Relaxed structures from a DFT study of gaseous RhOI2; name: diiodooxorhodium

They can include metastable forms and fragments. An ion may have rearranged or come apart. Learned potentials proposed many of the starting structures.

The neutral form of RhOI2 (2 I, 1 O and 1 Rh atoms, doublet), relaxed in ωB97X-D3(BJ):
4
pbc="F F F"
Rh -0.084 0.086 -0.253
O -0.575 0.586 -1.723
I -1.552 0.048 1.747
I 2.211 -0.72 0.229

The cation of RhOI2 (2 I, 1 O and 1 Rh atoms, charge +1, triplet), relaxed in ωB97X-D3(BJ):
4
pbc="F F F"
Rh 0.214 0.464 -0.788
O -1.005 1.257 -1.595
I -0.905 -0.668 1.332
I 1.696 -1.053 1.052

The anion of RhOI2 (2 I, 1 O and 1 Rh atoms, charge -1, triplet), relaxed in ωB97X-D3(BJ):
4
pbc="F F F"
Rh 0.012 -0.012 0.039
O -0.504 0.459 -1.485
I -2.035 0.224 1.646
I 2.527 -0.672 -0.2
